Relaxed surfaces of ZnS2K2 (Ibam)

Miller indices refer to the conventional cell with roughly a = 6.8 Å, b = 12.7 Å, c = 6.2 Å. A slab's termination, or an adsorbate's site, needn't be the most stable one. Unless it was free, the lattice is the bulk crystal's, which may come from another functional.

A (010) slab (8 K, 8 S and 4 Zn atoms), relaxed in r2SCAN:
20
Lattice="6.1717 0 0 0 6.7008 0 0 0 25.5779" pbc="T T F"
K 3.086 1.215 7.801
K 0 5.486 7.801
S 0 2.066 8.338
S 3.086 4.635 8.338
Zn 1.543 3.35 9.627
Zn 4.629 3.35 9.627
S 3.086 2.084 10.913
S 0 4.616 10.913
K 0 1.126 11.471
K 3.086 5.574 11.471
K 3.086 2.224 14.107
K 0 4.477 14.107
S 0 1.266 14.665
S 3.086 5.435 14.665
Zn 1.543 0 15.951
Zn 4.629 0 15.951
S 3.086 1.284 17.239
S 0 5.417 17.239
K 0 2.136 17.777
K 3.086 4.565 17.777

A (110) slab (12 K, 12 S and 6 Zn atoms), relaxed in r2SCAN:
30
Lattice="6.1717 0 0 3.0858 7.1616 0 0 0 33.06" pbc="T T F"
K 6.172 0.534 7.956
S 3.086 0.484 8.884
K 6.172 4.503 9.59
S 3.086 5.447 10.115
Zn 4.649 7.149 10.638
Zn 7.694 7.149 10.638
S 6.172 1.735 11.089
K 3.086 2.685 11.62
S 6.172 6.611 12.367
K 3.086 6.565 13.45
K 6.172 3.704 13.707
S 3.086 3.673 14.802
K 3.086 0.468 15.435
S 6.172 1.403 16.026
Zn 1.546 3.135 16.53
Zn 4.625 3.135 16.53
S 6.172 4.867 17.034
K 3.086 5.801 17.625
S 3.086 2.597 18.258
K 6.172 2.566 19.353
K 6.172 6.866 19.61
S 3.086 6.821 20.693
K 3.086 3.585 21.44
S 6.172 4.535 21.971
Zn 4.608 6.283 22.422
Zn 7.735 6.283 22.422
S 3.086 0.823 22.945
K 6.172 1.767 23.47
S 3.086 5.786 24.176
K 6.172 5.735 25.104

A (130) slab (12 K, 12 S and 6 Zn atoms), relaxed in r2SCAN:
30
Lattice="6.1717 0 0 3.0858 11.8782 0 0 0 28.1919" pbc="T T F"
K 6.172 5.332 7.885
S 3.086 5.464 8.81
K 3.086 8.509 10.135
S 6.172 7.555 10.182
Zn 1.55 5.767 10.595
Zn 4.621 5.767 10.595
K 3.086 2.923 10.837
S 6.172 4.015 10.866
K 6.172 10.386 11.513
S 3.086 10.861 12.338
S 3.086 6.117 12.368
K 6.172 6.632 13.327
S 3.086 1.17 13.538
K 6.172 2.299 13.52
Zn 4.594 11.34 14.096
Zn 7.75 11.34 14.096
K 3.086 8.504 14.672
S 6.172 9.632 14.653
K 3.086 4.17 14.865
S 6.172 4.686 15.824
S 3.086 11.819 15.854
K 3.086 0.417 16.679
S 3.086 6.787 17.326
K 6.172 7.88 17.354
Zn 1.535 5.036 17.597
Zn 4.636 5.036 17.597
S 3.086 3.247 18.01
K 6.172 2.294 18.057
S 6.172 5.338 19.382
K 3.086 5.47 20.307

A (101) slab (12 K, 12 S and 6 Zn atoms), relaxed in r2SCAN:
30
Lattice="7.7982 0 0 -2.477 7.3943 0 0 0 27.6515" pbc="T T F"
K -1.327 5.82 7.824
S 1.213 4.063 7.955
K 3.334 1.788 8.441
Zn 2.98 5.229 8.417
S 3.592 7.38 8.414
K -0.552 2.48 9.917
S 4.557 4.299 10.002
Zn 4.649 6.662 10.389
S 1.549 0.095 10.645
K 1.495 5.517 11.063
K 3.657 1.991 12.274
S 6.188 0.009 12.439
Zn 0.586 0.891 12.662
K 5.809 5.001 12.96
S 0.661 3.222 13.055
S 1.782 0.172 14.597
K 1.954 5.787 14.692
Zn 1.856 2.503 14.99
S 4.052 3.384 15.213
K 6.584 1.403 15.378
K -1.53 5.271 16.589
S 0.893 3.299 17.006
Zn 3.115 4.126 17.262
S 3.207 6.489 17.649
K 2.995 0.914 17.734
K 6.906 1.606 19.21
S 4.171 3.408 19.238
Zn 4.783 5.559 19.235
S -1.248 6.725 19.696
K 1.292 4.968 19.828
